Relaxed point defects in Bi2Nb3S6 (P63/mcm)

Each is one defect in a periodic cell, named by the atoms that it adds and removes. Nearby atoms may have rearranged, and its site needn't be the most stable one. Unless it was free, the lattice is the bulk crystal's, which may come from another functional.

One Bi vacancy (Bi11Nb18S36), relaxed in r2SCAN:
65
Lattice="-8.665 -5.0027 0 8.665 -5.0027 0 0 0 17.3999" pbc="T T T"
Bi 1.594 -8.699 0.007
Bi 0.001 -3.344 0.001
Bi -2.575 -1.613 0.04
S -2.655 -8.358 2.746
S -2.694 -4.994 2.726
S 3.069 -5.004 2.747
S -5.627 -6.657 2.805
S 0.196 -6.682 2.778
S -8.45 -4.986 2.791
S -5.62 -3.343 2.786
S 0.181 -3.317 2.822
S -2.669 -1.663 2.822
Nb -3.64 -6.647 4.288
Nb 2.122 -6.648 4.332
Nb -0.808 -5.025 4.319
Nb 4.969 -4.989 4.312
Nb -3.667 -3.374 4.313
Nb 2.139 -3.368 4.339
Nb -0.753 -8.343 4.354
Nb -6.572 -4.987 4.374
Nb -0.742 -1.616 4.369
S -2.713 -8.328 5.859
S -5.569 -6.675 5.877
S 0.187 -6.656 5.89
S -2.708 -5.012 5.89
S 3.088 -5.003 5.912
S -5.581 -3.321 5.895
S 0.18 -3.349 5.878
S -2.717 -1.665 5.868
S -8.471 -4.985 5.958
Bi -2.9 -8.328 8.683
Bi 2.902 -8.328 8.719
Bi -5.763 -6.674 8.704
Bi 0.001 -6.656 8.701
Bi 5.765 -6.674 8.697
Bi 0.001 -3.342 8.701
S 8.474 -4.985 11.444
S 2.715 -8.328 11.543
S -0.185 -6.656 11.512
S 5.571 -6.675 11.525
S -3.086 -5.003 11.489
S 2.71 -5.012 11.512
S -0.178 -3.349 11.524
S 5.583 -3.321 11.507
S 2.72 -1.665 11.533
Nb 0.756 -8.343 13.047
Nb 6.574 -4.987 13.027
Nb 0.744 -1.616 13.033
Nb -2.12 -6.648 13.07
Nb 3.642 -6.647 13.114
Nb -4.966 -4.989 13.09
Nb 0.81 -5.025 13.083
Nb -2.137 -3.368 13.063
Nb 3.67 -3.374 13.089
S -0.194 -6.682 14.624
S 5.629 -6.657 14.597
S 8.452 -4.986 14.611
S -0.179 -3.317 14.58
S 5.622 -3.343 14.616
S 2.671 -1.663 14.58
S 2.657 -8.358 14.656
S -3.067 -5.004 14.655
S 2.696 -4.994 14.676
Bi -1.591 -8.699 17.395
Bi 2.577 -1.613 17.362
